Relaxed structures from a DFT study of interstitial H near the interface of nitrided SiO2 on 4H-SiC(11-20)

They can include metastable forms and reference structures, such as a clean host or a free molecule. Learned potentials proposed many of the starting structures, and made any amorphous part.

A periodic cell (C68H5N12O60Si107, charge -1), relaxed in r2SCAN:
252
Lattice="10.6618 0 0 0 10.0772 0 0.2082 1.0451 27.3764" pbc="T T T"
Si 0.74 7.965 0.398
Si 2.64 0.196 0.615
C 2.73 2.157 0.573
Si 8.016 0.408 0.736
Si 0.943 2.882 0.653
Si 9.926 5.364 0.711
Si 6.19 7.823 0.72
C 6.303 9.698 0.709
Si 6.262 2.864 0.795
Si 4.575 5.308 0.779
N 7.845 2.157 0.926
N 0.854 4.635 0.859
N 6.202 4.617 0.905
N 4.624 7.052 0.914
N 1.033 9.706 0.885
N 9.949 7.066 0.956
C 8.908 4.656 2.15
C 3.622 9.676 2.139
Si 0.086 0.257 2.181
Si 5.369 0.271 2.207
C 0.027 2.145 2.157
Si 3.573 2.771 2.206
Si 8.901 2.78 2.196
C 3.563 4.665 2.217
Si 1.794 5.34 2.179
Si 7.15 5.293 2.208
C 1.814 7.2 2.17
C 7.187 7.179 2.169
Si 3.579 7.762 2.183
Si 8.97 7.786 2.194
C 8.965 9.702 2.162
C 5.338 2.159 2.256
Si 2.708 0.23 3.707
Si 8.065 0.249 3.736
C 2.684 2.135 3.733
Si 0.908 2.776 3.725
C 0.923 4.665 3.747
Si 9.811 5.297 3.731
Si 0.951 7.802 3.703
Si 6.273 7.806 3.732
C 6.281 9.7 3.738
C 8.05 2.152 3.767
Si 6.26 2.777 3.769
C 6.265 4.671 3.77
Si 4.472 5.295 3.755
C 4.492 7.192 3.76
C 9.814 7.194 3.771
C 0.93 9.701 3.758
Si 0.054 0.248 5.284
Si 5.384 0.248 5.273
C 0.04 2.146 5.286
C 5.369 2.145 5.299
Si 3.587 2.765 5.274
Si 8.929 2.771 5.294
C 3.589 4.654 5.293
C 8.925 4.66 5.285
Si 1.811 5.294 5.275
Si 7.151 5.295 5.291
C 1.823 7.187 5.285
C 7.16 7.188 5.284
Si 3.6 7.807 5.281
Si 8.939 7.809 5.289
C 3.604 9.699 5.272
C 8.937 9.698 5.289
C 2.706 2.144 6.828
C 8.037 2.147 6.84
Si 0.929 2.769 6.817
Si 6.259 2.771 6.826
C 0.931 4.658 6.828
C 6.261 4.66 6.835
Si 4.483 5.289 6.821
Si 9.819 5.29 6.818
C 4.49 7.185 6.831
C 9.824 7.184 6.833
Si 0.94 7.807 6.813
Si 6.267 7.808 6.812
C 0.938 9.696 6.837
C 6.268 9.697 6.821
Si 2.713 10.327 6.813
Si 8.046 10.329 6.819
Si 5.379 10.329 8.35
C 5.371 2.146 8.364
C 10.705 2.143 8.367
Si 3.594 2.768 8.364
Si 8.928 2.767 8.37
C 3.596 4.657 8.367
C 8.929 4.656 8.366
Si 1.82 5.288 8.356
Si 7.154 5.291 8.36
C 1.829 7.183 8.358
C 7.161 7.184 8.354
Si 3.604 7.808 8.361
Si 8.938 7.806 8.357
C 3.601 9.698 8.366
C 8.936 9.696 8.367
Si 10.713 10.325 8.371
C 2.704 2.143 9.92
C 8.035 2.143 9.919
Si 0.924 2.762 9.904
Si 6.258 2.771 9.893
C 0.931 4.651 9.902
C 6.265 4.659 9.903
Si 4.49 5.289 9.895
Si 9.816 5.282 9.9
C 4.502 7.186 9.908
C 9.832 7.178 9.897
Si 0.949 7.802 9.89
Si 6.279 7.808 9.885
C 0.94 9.692 9.929
C 6.271 9.696 9.886
Si 2.716 10.324 9.909
Si 8.049 10.326 9.901
C 10.698 2.136 11.448
C 5.375 2.154 11.43
C 3.612 4.664 11.44
Si 1.826 5.274 11.428
Si 7.144 5.292 11.436
C 1.843 7.181 11.419
C 7.172 7.189 11.421
Si 3.624 7.806 11.448
Si 8.96 7.806 11.427
C 8.935 9.698 11.448
Si 5.393 10.329 11.414
Si 3.586 2.771 11.457
Si 8.914 2.753 11.464
C 8.918 4.647 11.452
C 3.605 9.703 11.461
Si 10.713 10.315 11.476
C 2.661 2.15 13.046
C 8.014 2.131 13.048
Si 0.885 2.727 13.013
Si 6.245 2.776 12.983
C 0.926 4.631 12.98
C 6.261 4.666 13.019
Si 4.476 5.295 12.997
Si 9.839 5.288 12.959
C 4.549 7.177 13.018
C 9.884 7.176 12.963
Si 0.992 7.794 12.974
Si 6.315 7.803 12.976
C 6.289 9.698 12.956
Si 2.702 10.342 13.008
Si 8.066 10.303 13.013
C 0.947 9.682 13.082
N 2.01 7.111 14.244
N 10.571 2.009 14.332
N 5.22 2.147 14.266
N 3.489 4.63 14.319
N 7.319 7.143 14.281
Si 1.879 5.375 14.411
Si 8.933 7.82 14.441
N 9.007 9.583 14.356
Si 5.344 10.46 14.374
Si 8.986 2.769 14.541
Si 3.638 2.877 14.473
Si 7.237 5.383 14.463
Si 3.586 7.825 14.48
C 3.647 9.691 14.488
C 8.994 4.672 14.55
Si 10.597 10.332 14.565
H 3.137 10.045 15.393
O 6.348 10.115 15.584
O 0.918 5.157 15.733
H 8.409 2.278 15.812
O 6.453 4.926 15.804
O 9.639 7.111 15.754
Si 9.977 5.5 15.919
O 4.181 7.318 15.907
O 3.14 2.523 16.005
O 0.448 9.898 16.082
O 4.154 4.676 17.142
Si 5.738 5.043 17.229
Si 6.404 10.006 17.163
Si 3.339 3.31 17.426
O 9.55 5.047 17.414
Si 4.642 7.589 17.429
O 5.143 9.113 17.625
O 7.78 9.316 17.585
Si 0.542 9.96 17.715
O 6.43 1.401 17.776
O 5.846 6.559 17.764
O 0.402 1.428 18.139
O 1.913 3.557 18.114
O 6.415 3.991 18.243
O 1.966 9.418 18.262
O 4.236 2.487 18.508
O 3.434 7.322 18.466
O 10.091 9.122 18.559
Si 5.845 2.555 18.714
Si 0.952 2.637 19.042
Si 9.889 5.007 18.994
Si 8.539 9.264 19.006
O 0.455 6.02 19.324
Si 2.755 8.498 19.344
O 10.325 3.519 19.451
O 7.903 8.01 19.797
O 8.63 5.482 19.903
O 8.291 10.583 19.924
O 3.953 9.308 20.055
O 6.333 2.327 20.218
O 1.802 2.12 20.309
O 1.799 7.894 20.503
Si 0.678 6.767 20.752
Si 8.449 6.851 20.773
Si 7.235 1.197 20.952
O 9.918 7.392 21.226
O 6.176 10.132 21.423
Si 4.59 9.77 21.465
O 3.79 1.04 21.824
Si 2.368 1.794 21.781
O 1.054 5.696 21.909
O 7.485 6.605 22.029
O 8.084 1.949 22.106
O 1.239 0.893 22.513
O 4.355 8.569 22.513
O 2.653 3.134 22.646
O 9.701 4.102 22.627
O 7.023 4.2 22.923
Si 8.349 3.262 23.034
Si 0.195 5.133 23.174
Si 6.864 5.776 23.295
O 5.331 6.297 23.542
Si 5.01 7.886 23.825
O 10.189 6.343 23.979
O 6.481 8.504 24.008
Si 1.065 10.781 24.122
Si 2.325 3.36 24.22
O 1.206 4.507 24.253
O 10.153 10.718 24.411
O 8.605 2.774 24.557
O 1.97 9.539 24.572
O 7.712 5.95 24.667
O 1.673 2.023 24.843
O 7.592 10.508 25.002
O 3.611 3.742 25.098
Si 9.115 6.629 25.139
O 8.908 8.227 25.071
O 4.134 8.271 25.124
Si 8.923 1.321 25.196
Si 7.463 8.921 25.202
Si 2.947 9.149 25.817
H 0.256 9.454 26.526
Si 4.045 4.007 26.635
O 9.538 6.072 26.591
O 6.895 8.412 26.618
O 3.42 10.526 26.622
O 9.164 1.347 26.781
O 5.599 3.482 26.839
H 0.413 3.594 26.797
O 4.123 5.636 26.834
O 2.172 8.246 26.89
H 5.968 11.092 27.198

A periodic cell (C68H5N12O60Si107, charge -1), relaxed in r2SCAN:
252
Lattice="10.6618 0 0 0 10.0772 0 0.2082 1.0451 27.3764" pbc="T T T"
Si 2.679 0.204 0.63
C 2.736 2.153 0.606
Si 0.967 2.898 0.641
Si 8.041 0.424 0.69
Si 9.972 5.414 0.659
Si 6.218 7.834 0.696
Si 0.979 7.889 0.703
C 6.323 9.709 0.703
Si 6.274 2.868 0.768
N 0.894 4.666 0.846
Si 4.599 5.298 0.759
N 7.863 2.173 0.909
N 6.224 4.621 0.89
N 4.65 7.049 0.916
N 10.05 7.165 0.874
N 1.043 9.644 0.857
C 0.054 2.153 2.141
C 8.954 4.692 2.115
C 7.231 7.192 2.144
C 8.988 9.724 2.137
Si 0.101 0.264 2.161
Si 5.399 0.282 2.2
C 5.365 2.167 2.248
Si 3.599 2.767 2.211
Si 8.925 2.8 2.165
C 3.601 4.664 2.22
Si 1.839 5.3 2.187
Si 7.182 5.305 2.182
C 1.896 7.181 2.186
Si 3.669 7.775 2.202
Si 9.011 7.822 2.153
C 3.644 9.683 2.166
Si 2.743 0.239 3.722
Si 8.094 0.267 3.718
C 2.712 2.14 3.741
C 8.083 2.171 3.748
Si 0.936 2.774 3.72
C 0.954 4.669 3.742
Si 9.84 5.305 3.712
C 9.852 7.206 3.736
Si 0.98 7.816 3.728
Si 6.323 7.817 3.722
C 0.96 9.709 3.741
C 6.313 9.71 3.731
Si 6.29 2.786 3.757
C 6.304 4.681 3.754
Si 4.513 5.296 3.754
C 4.539 7.195 3.767
Si 0.081 0.257 5.277
Si 5.417 0.257 5.27
C 0.068 2.153 5.278
C 5.4 2.153 5.29
Si 3.618 2.77 5.277
Si 8.957 2.78 5.283
C 3.623 4.66 5.29
C 8.958 4.67 5.269
Si 1.845 5.293 5.277
Si 7.183 5.301 5.282
C 1.861 7.191 5.277
C 7.196 7.195 5.274
Si 3.641 7.815 5.286
Si 8.971 7.819 5.273
C 3.635 9.704 5.277
C 8.966 9.708 5.272
C 2.735 2.15 6.827
C 8.067 2.154 6.828
Si 0.958 2.773 6.816
Si 6.288 2.777 6.822
C 0.96 4.663 6.822
C 6.292 4.666 6.826
Si 4.514 5.293 6.823
Si 9.848 5.297 6.811
C 4.523 7.189 6.83
C 9.854 7.191 6.817
Si 0.97 7.813 6.812
Si 6.3 7.815 6.809
C 0.966 9.702 6.828
C 6.298 9.703 6.815
Si 2.743 10.333 6.818
Si 8.075 10.336 6.812
C 7.189 7.189 8.348
Si 5.407 10.334 8.349
C 0.069 2.147 8.361
C 5.398 2.151 8.358
Si 3.621 2.773 8.367
Si 8.954 2.772 8.366
C 3.624 4.662 8.364
C 8.956 4.661 8.357
Si 1.847 5.292 8.357
Si 7.181 5.295 8.358
C 1.857 7.187 8.352
Si 3.633 7.813 8.363
Si 8.966 7.811 8.351
C 3.628 9.703 8.365
C 8.963 9.701 8.358
Si 0.077 10.33 8.37
C 2.729 2.147 9.917
C 8.06 2.147 9.912
Si 0.948 2.765 9.905
Si 6.282 2.774 9.894
C 0.955 4.655 9.898
C 6.29 4.664 9.899
Si 4.514 5.292 9.898
Si 9.839 5.286 9.899
C 4.527 7.19 9.905
C 9.856 7.182 9.889
Si 0.973 7.806 9.889
Si 6.304 7.812 9.884
C 0.964 9.696 9.925
C 6.296 9.7 9.883
Si 2.741 10.328 9.911
Si 8.075 10.33 9.899
C 10.72 2.138 11.445
C 5.398 2.157 11.428
C 8.939 4.65 11.448
C 3.634 4.666 11.437
Si 1.847 5.276 11.431
Si 7.166 5.294 11.44
C 1.865 7.184 11.415
C 7.194 7.192 11.417
Si 3.647 7.808 11.448
Si 8.982 7.808 11.426
C 8.957 9.701 11.444
Si 5.416 10.332 11.416
Si 3.608 2.774 11.461
Si 8.935 2.755 11.465
C 3.628 9.706 11.459
Si 10.735 10.317 11.479
C 8.034 2.133 13.045
C 2.681 2.152 13.044
Si 0.905 2.727 13.017
Si 6.263 2.777 12.989
C 0.944 4.632 12.98
C 6.279 4.667 13.019
Si 4.494 5.296 13
Si 9.856 5.29 12.964
C 4.568 7.179 13.013
C 9.902 7.178 12.959
Si 1.01 7.796 12.974
Si 6.335 7.804 12.977
C 6.309 9.7 12.955
Si 2.721 10.344 13.009
Si 8.088 10.305 13.015
C 0.966 9.684 13.082
N 2.027 7.111 14.238
N 10.59 2.007 14.332
N 5.235 2.147 14.268
N 3.504 4.633 14.314
N 7.337 7.142 14.278
Si 1.894 5.377 14.417
Si 8.951 7.821 14.442
N 9.027 9.584 14.353
Si 5.363 10.458 14.38
Si 9.006 2.77 14.545
Si 3.65 2.88 14.484
Si 7.247 5.383 14.475
Si 3.604 7.825 14.479
C 3.664 9.691 14.485
C 9.008 4.673 14.551
Si 10.619 10.329 14.582
H 3.155 10.044 15.392
O 6.36 10.095 15.585
O 0.93 5.158 15.734
O 9.659 7.113 15.749
H 8.423 2.273 15.81
O 6.45 4.928 15.807
Si 9.988 5.501 15.929
O 4.203 7.309 15.894
O 3.121 2.533 16.002
O 0.464 9.881 16.091
O 4.137 4.666 17.137
Si 5.722 5.033 17.234
Si 6.392 10.002 17.173
Si 3.309 3.308 17.442
O 9.535 5.051 17.411
Si 4.631 7.58 17.431
O 5.126 9.106 17.618
O 7.77 9.332 17.607
Si 0.544 9.953 17.739
O 6.4 1.407 17.755
O 5.833 6.549 17.767
O 0.411 1.429 18.114
O 1.892 3.548 18.148
O 6.392 3.978 18.244
O 1.949 9.393 18.313
O 3.399 7.294 18.427
O 4.208 2.473 18.503
O 10.071 9.143 18.576
Si 5.814 2.543 18.718
Si 9.85 4.987 19.002
Si 8.523 9.286 19.035
Si 0.92 2.62 19.073
O 0.431 5.975 19.34
O 10.264 3.488 19.43
Si 2.741 8.436 19.37
O 7.901 8.012 19.796
O 8.592 5.478 19.903
O 8.249 10.589 19.966
O 3.97 9.186 20.084
O 6.283 2.304 20.219
O 1.705 2.093 20.363
O 1.801 7.802 20.522
Si 0.659 6.699 20.782
Si 8.431 6.852 20.777
Si 7.173 1.19 20.993
O 9.909 7.355 21.237
Si 4.537 9.736 21.5
O 6.122 10.118 21.453
O 3.706 1 21.752
Si 2.237 1.665 21.841
O 1 5.599 21.925
O 7.447 6.662 22.026
O 7.963 1.972 22.159
O 1.137 10.794 22.513
O 4.316 8.563 22.584
O 9.592 4.092 22.71
O 2.507 2.977 22.752
O 6.918 4.266 22.847
Si 8.205 3.295 23.079
Si 10.808 5.07 23.213
Si 6.825 5.819 23.28
O 5.303 6.315 23.59
Si 4.984 7.896 23.889
O 10.212 6.351 23.98
O 6.461 8.523 24.024
O 9.962 1.128 24.142
Si 0.91 10.572 24.163
Si 2.154 3.184 24.321
O 1.11 4.419 24.315
O 2.5 9.872 24.387
O 7.715 5.975 24.637
O 8.223 2.917 24.659
H 0.361 9.316 24.709
O 1.472 1.901 24.978
O 8.903 8.269 25.042
Si 8.799 1.472 25.137
Si 9.111 6.669 25.094
O 7.518 10.548 25.063
O 3.478 3.641 25.155
Si 7.458 8.96 25.191
O 4.184 8.204 25.27
Si 3.044 9.287 25.743
Si 4.023 3.978 26.622
O 9.538 6.141 26.575
O 6.936 8.403 26.621
O 9.168 1.371 26.729
O 1.943 8.517 26.702
O 3.562 10.528 26.735
O 5.587 3.479 26.834
H 0.431 3.624 26.79
O 4.114 5.612 26.843
H 5.985 11.096 27.192

A periodic cell (C68H5N12O60Si107, charge -1), relaxed in r2SCAN:
252
Lattice="10.6618 0 0 0 10.0772 0 0.2082 1.0451 27.3764" pbc="T T T"
H 8.348 8.725 0.085
Si 8.083 0.106 0.597
Si 2.624 0.162 0.622
C 2.717 2.116 0.576
Si 0.943 2.86 0.645
Si 9.954 5.358 0.695
Si 6.167 7.823 0.694
C 6.219 9.69 0.718
Si 6.289 2.802 0.783
Si 4.585 5.268 0.788
Si 0.946 7.818 0.787
N 7.827 2.086 0.921
N 0.881 4.622 0.861
N 6.201 4.579 0.897
N 4.602 7.015 0.928
N 10.046 7.088 0.928
N 1 9.581 0.865
C 0.033 2.109 2.136
Si 8.873 2.722 2.134
C 8.926 4.638 2.121
C 7.193 7.162 2.135
Si 8.97 7.801 2.147
Si 0.064 0.223 2.182
Si 5.361 0.263 2.203
Si 3.576 2.732 2.212
C 3.575 4.625 2.231
Si 1.816 5.258 2.209
Si 7.16 5.269 2.18
C 1.876 7.137 2.239
Si 3.64 7.74 2.22
C 3.599 9.647 2.152
C 8.978 9.689 2.206
C 5.329 2.14 2.258
Si 2.706 0.205 3.719
Si 8.066 0.245 3.723
C 2.68 2.105 3.737
Si 0.903 2.737 3.716
Si 9.808 5.267 3.714
C 9.817 7.165 3.745
Si 6.297 7.79 3.718
C 6.281 9.681 3.732
C 8.053 2.14 3.758
Si 6.266 2.756 3.756
C 0.925 4.63 3.753
C 6.28 4.652 3.758
Si 4.492 5.264 3.76
C 4.515 7.164 3.777
Si 0.941 7.779 3.756
C 0.933 9.672 3.756
Si 0.047 0.228 5.282
Si 5.391 0.229 5.265
C 0.04 2.122 5.28
C 5.373 2.126 5.293
Si 3.592 2.74 5.272
Si 8.928 2.751 5.281
C 3.597 4.631 5.294
C 8.932 4.64 5.276
Si 1.818 5.262 5.28
Si 7.159 5.275 5.28
C 1.835 7.159 5.294
C 7.169 7.168 5.275
Si 3.614 7.788 5.289
Si 8.943 7.791 5.273
C 3.61 9.676 5.274
C 8.934 9.679 5.286
C 2.708 2.125 6.825
C 8.04 2.129 6.833
Si 0.931 2.748 6.811
Si 6.264 2.753 6.817
C 0.935 4.636 6.826
C 6.268 4.643 6.827
Si 4.491 5.269 6.82
Si 9.823 5.273 6.808
C 4.499 7.165 6.833
C 9.83 7.166 6.822
Si 0.944 7.788 6.817
Si 6.276 7.792 6.804
C 0.941 9.677 6.832
C 6.271 9.68 6.816
Si 2.716 10.309 6.811
Si 8.049 10.311 6.814
C 7.166 7.169 8.346
Si 8.943 7.792 8.348
Si 5.382 10.314 8.343
C 5.374 2.132 8.357
C 10.707 2.127 8.361
Si 3.598 2.753 8.359
Si 8.93 2.752 8.362
C 3.601 4.642 8.363
C 8.934 4.641 8.358
Si 1.824 5.271 8.353
Si 7.159 5.276 8.351
C 1.835 7.167 8.357
Si 3.61 7.793 8.36
C 3.604 9.683 8.362
C 8.939 9.681 8.363
Si 10.714 10.31 8.366
C 2.706 2.131 9.913
C 8.038 2.132 9.912
Si 0.927 2.749 9.897
Si 6.261 2.759 9.885
C 0.934 4.639 9.897
C 6.269 4.648 9.896
Si 4.494 5.277 9.89
Si 9.819 5.271 9.892
C 4.507 7.174 9.904
C 9.836 7.166 9.888
Si 0.952 7.79 9.886
Si 6.284 7.797 9.877
C 0.943 9.68 9.924
C 6.274 9.685 9.879
Si 2.719 10.312 9.903
Si 8.052 10.315 9.894
C 5.378 2.146 11.422
C 10.7 2.127 11.44
Si 3.588 2.763 11.449
C 8.921 4.639 11.445
C 3.616 4.655 11.433
Si 1.829 5.266 11.422
Si 7.148 5.284 11.428
C 1.847 7.173 11.414
C 7.176 7.181 11.412
Si 3.628 7.798 11.442
Si 8.963 7.797 11.418
C 8.937 9.689 11.442
Si 5.396 10.321 11.404
Si 8.915 2.744 11.457
C 3.608 9.694 11.454
Si 10.714 10.307 11.469
C 6.291 9.693 12.945
C 2.662 2.145 13.036
C 8.015 2.126 13.041
Si 0.886 2.722 13.004
Si 6.247 2.771 12.974
C 0.928 4.626 12.973
C 6.264 4.661 13.01
Si 4.479 5.29 12.989
Si 9.841 5.283 12.952
C 4.552 7.173 13.013
C 9.887 7.171 12.954
Si 0.994 7.789 12.967
Si 6.318 7.798 12.966
Si 2.703 10.337 12.998
Si 8.068 10.299 13.005
C 0.949 9.677 13.075
N 2.012 7.108 14.238
N 10.572 2.008 14.322
N 5.219 2.145 14.256
N 3.49 4.628 14.307
N 7.323 7.142 14.27
N 9.01 9.582 14.348
Si 1.88 5.372 14.403
Si 8.937 7.82 14.429
Si 5.344 10.458 14.359
Si 8.988 2.767 14.534
Si 3.637 2.876 14.46
C 8.995 4.671 14.546
Si 7.239 5.383 14.453
Si 3.588 7.824 14.472
C 3.648 9.689 14.477
Si 10.599 10.333 14.557
H 3.139 10.044 15.384
O 6.353 10.115 15.564
O 0.918 5.157 15.725
O 9.644 7.116 15.743
H 8.412 2.274 15.805
O 6.446 4.941 15.792
Si 9.978 5.506 15.913
O 4.181 7.332 15.905
O 3.13 2.533 15.99
O 0.454 9.914 16.076
O 4.143 4.7 17.12
Si 6.409 10.029 17.145
Si 5.727 5.064 17.213
Si 3.324 3.337 17.402
O 9.548 5.073 17.413
Si 4.644 7.613 17.425
O 5.156 9.132 17.619
O 7.798 9.362 17.561
O 6.413 1.43 17.742
Si 0.549 9.998 17.707
O 5.841 6.576 17.758
O 0.393 1.467 18.122
O 1.895 3.599 18.081
O 6.401 4.012 18.227
O 1.98 9.475 18.255
O 4.215 2.511 18.485
O 3.434 7.365 18.464
O 10.101 9.16 18.555
Si 5.823 2.577 18.686
Si 0.944 2.682 19.019
Si 9.883 5.05 18.994
Si 8.545 9.308 18.986
O 0.451 6.064 19.321
Si 2.764 8.549 19.337
O 10.32 3.56 19.448
O 7.899 8.055 19.768
O 8.625 5.53 19.903
O 8.285 10.627 19.899
O 3.965 9.35 20.055
O 6.299 2.348 20.19
O 1.814 2.178 20.277
O 1.795 7.954 20.488
Si 0.675 6.828 20.739
Si 8.444 6.909 20.76
Si 7.229 1.244 20.925
O 9.914 7.452 21.208
O 6.181 10.18 21.425
Si 4.592 9.83 21.465
O 3.791 1.107 21.803
Si 2.369 1.857 21.751
O 1.06 5.776 21.91
O 8.085 2.037 22.041
O 7.478 6.7 22.021
O 1.227 0.95 22.461
O 4.334 8.655 22.536
O 2.635 3.193 22.628
O 9.683 4.207 22.587
O 7.003 4.29 22.867
Si 8.331 3.351 22.971
Si 0.183 5.216 23.164
Si 6.858 5.857 23.278
O 5.338 6.395 23.551
Si 4.991 7.974 23.851
O 10.19 6.429 23.977
O 6.437 8.652 24.044
Si 1.013 10.849 24.061
Si 2.3 3.411 24.202
O 1.186 4.565 24.238
O 10.11 10.77 24.363
O 8.577 2.851 24.479
O 1.878 9.591 24.55
O 7.716 6.009 24.645
O 1.633 2.071 24.804
O 3.584 3.754 25.097
Si 9.106 6.695 25.136
O 4.024 8.28 25.12
O 8.88 8.291 25.111
O 7.607 10.597 25.127
Si 8.937 1.446 25.194
Si 7.439 9.004 25.26
Si 2.848 9.188 25.784
Si 4.038 3.981 26.636
O 9.55 6.117 26.577
O 6.748 8.369 26.568
O 3.381 10.509 26.619
O 9.307 1.674 26.722
O 5.582 3.457 26.831
H 0.427 3.618 26.774
O 1.913 8.356 26.807
O 4.096 5.61 26.855
H 5.9 11.091 27.203
